Relaxed crystal structures

Ir4Si3 (R-3m), relaxed in r2SCAN:
{"group": "R-3m", "cell": {"a": 4.009, "c": 20.966}, "sites": [["Si", "3a", 0, 0, 0], ["Ir", "6c", 0, 0, 0.1234], ["Si", "6c", 0, 0, 0.2382], ["Ir", "6c", 0, 0, 0.3737]]}

Ir7Si (P4/mmm), relaxed in r2SCAN:
{"group": "P4/mmm", "cell": {"a": 3.826, "c": 7.646}, "sites": [["Ir", "1a", 0, 0, 0], ["Ir", "1b", 0, 0, 0.5], ["Ir", "1c", 0.5, 0.5, 0], ["Ir", "4i", 0, 0.5, 0.2507], ["Si", "1d", 0.5, 0.5, 0.5]]}

Ir2Si (Fm-3m), relaxed in LDA:
{"group": "Fm-3m", "cell": {"a": 5.563}, "sites": [["Si", "4a", 0, 0, 0], ["Ir", "8c", 0.25, 0.25, 0.25]]}

Ir8Si5 (Pm-3m), relaxed in r2SCAN:
{"group": "Pm-3m", "cell": {"a": 5.683}, "sites": [["Si", "1a", 0, 0, 0], ["Si", "1b", 0.5, 0.5, 0.5], ["Si", "3c", 0, 0.5, 0.5], ["Ir", "8g", 0.2493, 0.2493, 0.2493]]}

Ir2Si3 (P21/m), relaxed in r2SCAN:
{"group": "P2_1/m", "cell": {"a": 5.584, "b": 3.839, "c": 7.102, "beta": 107.44}, "sites": [["Ir", "2e", 0.1957, 0.25, 0.5075], ["Ir", "2e", 0.2241, 0.25, 0.0887], ["Si", "2e", 0.9755, 0.25, 0.7501], ["Si", "2e", 0.5561, 0.25, 0.394], ["Si", "2e", 0.4791, 0.25, 0.8634]]}

Ir9Si5 (P-3m1), relaxed in r2SCAN:
{"group": "P-3m1", "cell": {"a": 3.983, "c": 14.776}, "sites": [["Ir", "1a", 0, 0, 0], ["Si", "2d", "1/3", "2/3", 0.0698], ["Ir", "2d", "1/3", "2/3", 0.8872], ["Ir", "2d", "1/3", "2/3", 0.2287], ["Si", "2d", "1/3", "2/3", 0.7177], ["Ir", "2c", 0, 0, 0.3365], ["Ir", "2d", "1/3", "2/3", 0.5534], ["Si", "1b", 0, 0, 0.5]]}

Ir5Si3 (R-3m), relaxed in r2SCAN:
{"group": "R-3m", "cell": {"a": 3.983, "c": 25.049}, "sites": [["Si", "3a", 0, 0, 0], ["Ir", "6c", 0, 0, 0.1003], ["Si", "6c", 0, 0, 0.2078], ["Ir", "6c", 0, 0, 0.3015], ["Ir", "3b", 0, 0, 0.5]]}
